Relaxed structures: Pm-3m Sc3InN(110) on P31c Si3N4(10-10)

3 cells of Sc3InN(110) on 2 of Si3N4(10-10), with [1-11] along [1-210]; the film is strained by +2.9% and +0.4% in the plane and −0.6% along its normal. The learned potential PET-MAD placed the film on the substrate, for up to three pairs of terminations. DFT then relaxed up to 6 Å on each side of the interface, with the rest of the substrate held and the rest of the film rigid, and the same atoms of each slab alone.

The interface (12 In, 108 N, 36 Sc and 72 Si atoms), relaxed in r2SCAN+rVV10:
228
Lattice="0 7.7442 0 -11.2272 0 0 0 0 46.08" pbc="T T F"
Si -5.657 0.753 6.977
Si -0.044 0.753 6.977
N -9.63 1.053 7.119
N -4.016 1.053 7.119
N -9.039 3.832 7.254
N -3.425 3.832 7.254
N -6.952 1.631 7.449
N -1.338 1.631 7.449
N -11.148 6.882 7.468
N -5.534 6.882 7.468
Si -8.588 2.337 7.601
Si -2.974 2.337 7.601
N -8.276 6.314 7.825
N -2.663 6.314 7.825
Si -9.547 7.311 8.079
Si -3.933 7.311 8.079
Si -8.569 4.718 8.569
Si -2.955 4.718 8.569
Si -6.773 6.425 8.588
Si -1.159 6.425 8.588
Si -6.821 1.581 9.267
Si -1.208 1.581 9.267
N -6.881 4.861 9.264
N -1.267 4.861 9.264
N -8.334 2.305 9.418
N -2.721 2.305 9.418
N -9.642 7.73 9.749
N -4.028 7.73 9.749
N -11.06 2.429 9.756
N -5.447 2.429 9.756
N -6.766 7.704 9.762
N -1.152 7.704 9.762
N -9.76 4.974 9.882
N -4.146 4.974 9.882
Si -5.645 4.106 10.194
Si -0.031 4.106 10.194
Si -9.627 1.611 10.28
Si -4.014 1.611 10.28
Si -9.611 6.413 10.832
Si -3.997 6.413 10.832
Si -6.785 7.4 11.435
Si -1.172 7.4 11.435
N -8.209 6.502 11.831
N -2.595 6.502 11.831
N -5.929 3.872 11.926
N -0.316 3.872 11.926
N -11.004 6.506 11.854
N -5.39 6.506 11.854
N -9.697 1.687 12.001
N -4.083 1.687 12.001
N -6.89 1.158 12.306
N -1.277 1.158 12.306
Si -5.615 2.301 12.577
Si -0.001 2.301 12.577
Si -5.615 5.221 12.961
Si -0.001 5.221 12.961
Si -8.422 1.349 13.126
Si -2.808 1.349 13.126
Si -8.422 6.173 13.51
Si -2.808 6.173 13.51
N -9.697 5.03 13.781
N -4.083 5.03 13.781
N -6.89 5.559 14.086
N -1.277 5.559 14.086
N -8.736 0 14.161
N -3.123 0 14.161
N -8.203 2.628 14.284
N -2.589 2.628 14.284
N -11.009 2.664 14.263
N -5.396 2.664 14.263
Si -9.587 3.558 14.697
Si -3.973 3.558 14.697
Si -6.78 2.557 15.276
Si -1.166 2.557 15.276
Si -8.422 0.222 15.847
Si -2.808 0.222 15.847
Si -6.78 5.501 15.819
Si -1.166 5.501 15.819
N -6.89 1.028 16.092
N -1.277 1.028 16.092
N -9.584 3.872 16.397
N -6.777 3.872 16.397
N -3.97 3.872 16.397
N -1.163 3.872 16.397
N -11.009 6.324 16.418
N -8.203 6.324 16.376
N -5.396 6.324 16.418
N -2.589 6.324 16.376
N -9.697 1.028 16.702
N -4.083 1.028 16.702
Si -5.615 0.222 16.947
Si -0.001 0.222 16.947
Si -9.587 5.501 16.975
Si -3.973 5.501 16.975
Si -9.587 2.557 17.518
Si -3.973 2.557 17.518
Si -6.78 3.558 18.096
Si -1.166 3.558 18.096
N -11.009 2.628 18.51
N -5.396 2.628 18.51
N -8.203 2.664 18.531
N -2.589 2.664 18.531
N -5.929 0 18.633
N -0.316 0 18.633
N -9.697 5.559 18.708
N -4.083 5.559 18.708
N -6.89 5.03 19.013
N -1.277 5.03 19.013
Si -5.615 6.173 19.284
Si -0.001 6.173 19.284
Si -5.615 1.349 19.668
Si -0.001 1.349 19.668
Si -8.422 5.221 19.833
Si -2.808 5.221 19.833
Si -8.422 2.301 20.217
Si -2.808 2.301 20.217
N -9.697 1.158 20.488
N -4.083 1.158 20.488
N -6.882 1.72 20.785
N -1.283 1.691 20.778
N -8.728 3.881 20.89
N -3.123 3.877 20.884
N -10.99 6.519 20.96
N -8.191 6.496 20.989
N -5.376 6.512 20.969
N -2.59 6.513 20.971
Si -9.577 7.421 21.408
Si -3.972 7.432 21.425
Si -1.165 6.433 21.936
Si -6.763 6.422 21.97
Si -6.757 1.681 22.512
Si -1.17 1.652 22.501
Si -8.41 4.113 22.583
Si -2.815 4.101 22.577
N -1.28 4.934 22.789
N -6.881 4.928 22.872
N -6.731 0.038 23.013
N -1.141 0.007 23.034
N -10.993 2.491 23.028
N -8.204 2.46 23.091
N -5.378 2.495 23.147
N -2.588 2.453 23.098
N -9.591 7.723 23.108
N -3.954 7.734 23.137
N -9.674 4.907 23.505
N -4.037 4.896 23.525
Si -9.62 1.628 23.614
Si -0.006 4.11 23.626
Si -3.981 1.631 23.707
Si -5.603 4.117 23.782
Si -9.589 6.444 24.326
Si -3.981 6.436 24.335
Si -1.098 7.428 24.701
Si -6.645 7.484 24.682
N -0.502 3.875 25.235
N -5.413 6.504 25.258
N -10.994 6.585 25.349
N -8.165 6.813 25.28
N -9.768 1.627 25.369
N -2.601 6.761 25.389
N -4.077 1.611 25.479
N -5.955 3.859 25.452
N -1.231 1.127 25.628
N -6.828 1.187 25.606
Si -0.087 2.43 25.99
Si -8.415 0.764 26.105
Si -5.606 2.317 26.127
Si -2.82 0.688 26.273
Sc -1.073 5.176 26.635
Sc -6.711 5.424 26.57
Sc -10.702 0.237 27.189
N -2.171 4.222 28.515
Sc -4.047 5.412 28.452
Sc -7.864 0.203 28.635
In -9.717 5.39 28.601
N -6 6.579 28.563
In -2.245 0.255 28.723
In -5.921 2.798 28.653
Sc -0.291 2.827 28.695
N -9.816 1.465 28.833
Sc -5.036 0.188 30.005
Sc -8.764 2.817 30.041
Sc -3.165 2.854 30.01
Sc -6.914 5.332 30.008
Sc -1.274 5.437 30.025
Sc -10.649 0.209 30.234
Sc -5.974 2.766 31.625
In -4.112 5.373 31.649
In -7.849 0.192 31.71
Sc -2.283 0.233 31.68
N -4.117 1.509 31.664
In -0.394 2.816 31.731
N -7.849 4.082 31.671
Sc -9.729 5.348 31.675
N -0.405 6.653 31.709
Sc -10.681 0.196 33.234
Sc -5.068 0.197 33.235
Sc -8.81 2.779 33.235
Sc -3.196 2.777 33.234
Sc -6.939 5.359 33.234
Sc -1.326 5.36 33.235
Sc -7.867 0.197 34.777
In -2.236 0.244 34.791
N -9.733 1.498 34.778
In -5.978 2.826 34.791
Sc -0.383 2.778 34.777
N -2.248 4.08 34.778
In -9.72 5.407 34.791
Sc -4.125 5.36 34.777
N -5.99 6.661 34.778
Sc -5.002 0.284 36.215
Sc -8.744 2.866 36.215
Sc -1.26 5.447 36.215
Sc -10.585 0.317 36.536
Sc -3.1 2.899 36.536
Sc -6.842 5.48 36.536
In -7.768 0.316 37.832
In -0.283 2.897 37.832
In -4.025 5.478 37.832
N -4.171 1.435 37.871
N -7.913 4.017 37.871
N -0.428 6.598 37.871
Sc -2.188 0.306 37.954
Sc -5.931 2.888 37.954
Sc -9.673 5.469 37.954
Sc -5.119 0.111 39.133
Sc -8.862 2.693 39.133
Sc -1.377 5.274 39.133

The strained slab of Pm-3m Sc3InN(110) alone (12 In, 12 N and 36 Sc atoms), relaxed in r2SCAN+rVV10:
60
Lattice="0 7.7442 0 -11.2272 0 0 0 0 25.6" pbc="T T F"
Sc -10.712 0.17 6.805
Sc -3.228 2.753 6.805
Sc -6.97 5.333 6.805
Sc -7.844 0.278 8.101
In -2.209 0.283 8.142
N -9.821 1.432 8.141
In -5.952 2.865 8.142
Sc -0.359 2.86 8.101
N -2.336 4.013 8.141
In -9.694 5.446 8.142
Sc -4.101 5.441 8.101
N -6.078 6.595 8.141
Sc -5.018 0.295 9.504
Sc -8.76 2.877 9.504
Sc -1.275 5.458 9.503
Sc -10.662 0.257 9.778
Sc -3.177 2.838 9.778
Sc -6.919 5.419 9.778
In -7.882 0.232 11.233
Sc -2.284 0.196 11.245
N -4.15 1.493 11.241
Sc -6.026 2.777 11.245
In -0.397 2.814 11.233
N -7.892 4.074 11.241
Sc -9.768 5.359 11.245
In -4.14 5.395 11.233
N -0.407 6.655 11.241
Sc -10.711 0.19 12.802
Sc -5.098 0.191 12.802
Sc -8.84 2.773 12.802
Sc -3.226 2.771 12.802
Sc -6.969 5.352 12.802
Sc -1.356 5.354 12.802
Sc -7.897 0.191 14.344
N -9.763 1.492 14.346
Sc -0.413 2.772 14.344
N -2.278 4.074 14.346
Sc -4.155 5.354 14.344
N -6.02 6.655 14.346
In -2.265 0.238 14.359
In -6.008 2.82 14.359
In -9.75 5.401 14.359
Sc -5.032 0.278 15.782
Sc -8.774 2.86 15.782
Sc -1.29 5.441 15.782
Sc -10.614 0.311 16.103
Sc -3.13 2.893 16.103
Sc -6.872 5.474 16.103
In -7.798 0.309 17.399
N -4.201 1.429 17.439
In -0.313 2.891 17.399
N -7.943 4.011 17.439
In -4.055 5.472 17.399
N -0.458 6.592 17.439
Sc -2.218 0.3 17.521
Sc -5.96 2.882 17.521
Sc -9.703 5.463 17.521
Sc -5.149 0.105 18.701
Sc -8.892 2.687 18.701
Sc -1.407 5.268 18.701

The interface (12 In, 108 N, 36 Sc and 72 Si atoms), relaxed in r2SCAN+rVV10:
228
Lattice="0 7.7442 0 -11.2272 0 0 0 0 46.08" pbc="T T F"
N -10.384 6.242 6.553
N -4.771 6.242 6.553
N -9.709 1.291 6.737
N -4.096 1.291 6.737
N -8.443 3.973 7.135
N -2.829 3.973 7.135
Si -10.549 0.008 7.244
Si -4.936 0.008 7.244
Si -9.388 5.329 7.436
Si -3.775 5.329 7.436
Si -9.474 2.566 7.746
Si -3.86 2.566 7.746
Si -7.068 3.574 8.404
Si -1.454 3.574 8.404
N -11.09 2.799 8.641
N -5.476 2.799 8.641
N -5.782 0 8.787
N -0.168 0 8.787
N -8.212 2.407 8.944
N -2.599 2.407 8.944
N -9.683 5.553 9.11
N -4.07 5.553 9.11
N -6.954 5.07 9.309
N -1.34 5.07 9.309
Si -5.631 6.179 9.564
Si -0.017 6.179 9.564
Si -5.647 1.431 9.832
Si -0.034 1.431 9.832
Si -8.431 5.232 10.227
Si -2.817 5.232 10.227
Si -8.442 2.238 10.593
Si -2.828 2.238 10.593
N -9.784 1.181 10.806
N -4.171 1.181 10.806
N -6.88 1.651 11.093
N -1.266 1.651 11.093
N -8.733 3.848 11.197
N -3.12 3.848 11.197
N -11.046 6.541 11.252
N -8.233 6.516 11.346
N -5.433 6.541 11.252
N -2.62 6.516 11.346
Si -9.64 7.454 11.708
Si -4.027 7.454 11.708
Si -6.78 6.429 12.293
Si -1.166 6.429 12.293
Si -6.78 1.629 12.837
Si -1.166 1.629 12.837
Si -8.422 4.094 12.865
Si -2.808 4.094 12.865
N -6.89 4.9 13.11
N -1.277 4.9 13.11
N -9.584 0 13.415
N -6.777 0 13.415
N -3.97 0 13.415
N -1.163 0 13.415
N -11.009 2.452 13.436
N -8.203 2.452 13.394
N -5.396 2.452 13.436
N -2.589 2.452 13.394
N -9.697 4.9 13.72
N -4.083 4.9 13.72
Si -9.587 1.629 13.993
Si -3.973 1.629 13.993
Si -5.615 4.094 13.964
Si -0.001 4.094 13.964
Si -9.587 6.429 14.536
Si -3.973 6.429 14.536
Si -6.78 7.431 15.114
Si -1.166 7.431 15.114
N -11.009 6.5 15.528
N -8.203 6.536 15.549
N -5.396 6.5 15.528
N -2.589 6.536 15.549
N -9.697 1.687 15.726
N -4.083 1.687 15.726
N -5.929 3.872 15.65
N -0.316 3.872 15.65
N -6.89 1.158 16.031
N -1.277 1.158 16.031
Si -5.615 2.301 16.301
Si -0.001 2.301 16.301
Si -5.615 5.221 16.685
Si -0.001 5.221 16.685
Si -8.422 1.349 16.851
Si -2.808 1.349 16.851
Si -8.422 6.173 17.235
Si -2.808 6.173 17.235
N -9.697 5.03 17.505
N -4.083 5.03 17.505
N -6.89 5.559 17.811
N -1.277 5.559 17.811
N -8.736 0 17.886
N -3.123 0 17.886
N -8.203 2.628 18.009
N -2.589 2.628 18.009
N -11.009 2.664 17.988
N -5.396 2.664 17.988
Si -9.587 3.558 18.422
Si -3.973 3.558 18.422
Si -6.78 2.557 19
Si -1.166 2.557 19
Si -6.78 5.501 19.543
Si -1.166 5.501 19.543
Si -8.422 0.222 19.572
Si -2.808 0.222 19.572
N -6.89 1.028 19.816
N -1.277 1.028 19.816
N -9.584 3.872 20.121
N -6.777 3.872 20.121
N -3.97 3.872 20.121
N -1.163 3.872 20.121
N -11.009 6.324 20.142
N -8.203 6.324 20.1
N -5.396 6.324 20.142
N -2.589 6.324 20.1
N -9.697 1.028 20.427
N -4.083 1.028 20.427
Si -5.615 0.222 20.671
Si -0.001 0.222 20.671
Si -9.587 5.501 20.7
Si -3.973 5.501 20.7
Si -9.591 2.559 21.208
Si -3.979 2.557 21.267
Si -6.754 3.565 21.803
Si -1.176 3.578 21.824
N -11.023 2.632 22.163
N -8.19 2.688 22.179
N -5.412 2.613 22.256
N -2.607 2.711 22.305
N -4.054 5.527 22.44
N -9.675 5.577 22.436
N -5.894 7.734 22.379
N -0.344 7.714 22.36
N -6.844 5.025 22.724
N -1.235 5.02 22.788
Si -5.563 6.167 23.036
Si -11.192 6.17 23.062
Si -0.027 1.368 23.304
Si -5.642 1.342 23.442
Si -8.374 5.21 23.519
Si -2.772 5.274 23.587
Si -8.44 2.308 23.817
N -9.698 1.146 23.995
Si -2.784 2.344 24.01
N -4.111 1.248 24.261
N -7.007 1.618 24.531
N -1.187 1.786 24.496
N -8.747 3.846 24.513
N -2.526 6.668 24.564
N -3.05 3.941 24.72
N -8.12 6.451 24.683
N -5.312 6.49 24.731
N -10.923 6.522 24.815
Si -9.417 7.535 25.045
Si -3.935 7.512 25.238
Si -6.692 6.345 25.743
Si -1.23 6.67 25.679
Si -7.714 1.037 26.093
Si -0.651 1.891 26.219
Si -8.524 4.056 26.211
Si -2.687 4.01 26.418
N -6.956 4.869 26.566
N -0.93 0.185 26.814
N -1.553 5.309 26.767
N -6.651 7.685 26.847
N -8.088 2.498 26.878
N -2.139 2.498 26.896
Sc -10.75 5.193 27.369
Sc -6.21 3.241 27.46
Sc -2.837 0.7 27.578
Sc -9.343 2.727 28.56
Sc -5.822 0.255 28.7
Sc -2.129 5.54 28.858
In -0.068 0.226 29.026
In -3.851 3.036 29.119
N -0.001 4.208 29.097
In -7.657 5.393 29.062
N -3.78 6.925 29.123
N -7.4 1.603 29.27
Sc -0.987 2.892 30.378
Sc -8.466 0.347 30.467
Sc -10.349 5.451 30.505
Sc -4.8 5.585 30.466
Sc -2.938 0.391 30.613
Sc -6.612 2.938 30.581
In -5.662 0.408 32.141
Sc -0.051 0.383 32.066
N -1.911 1.695 32.115
In -9.403 2.955 32.106
Sc -3.769 3.034 32.095
N -5.676 4.306 32.131
Sc -7.542 5.575 32.112
In -1.914 5.551 32.1
N -9.425 6.834 32.09
Sc -8.456 0.417 33.66
Sc -2.843 0.419 33.66
Sc -6.585 3 33.66
Sc -0.971 2.999 33.66
Sc -10.327 5.582 33.66
Sc -4.713 5.58 33.66
Sc -5.656 0.418 35.202
In -0.061 0.37 35.217
N -7.534 1.697 35.204
Sc -9.399 2.999 35.202
In -3.804 2.952 35.217
N -0.049 4.279 35.204
In -7.546 5.533 35.217
Sc -1.914 5.58 35.202
N -3.791 6.86 35.204
Sc -8.522 0.33 36.641
Sc -1.037 2.911 36.641
Sc -4.779 5.493 36.641
Sc -2.939 0.297 36.962
Sc -6.682 2.879 36.962
Sc -10.424 5.46 36.962
In -5.756 0.299 38.258
N -1.868 1.76 38.297
In -9.498 2.88 38.258
N -5.611 4.342 38.297
In -2.014 5.462 38.258
N -9.353 6.923 38.297
Sc -0.108 0.308 38.38
Sc -3.851 2.889 38.38
Sc -7.593 5.471 38.38
Sc -8.405 0.503 39.559
Sc -0.92 3.085 39.559
Sc -4.662 5.666 39.559
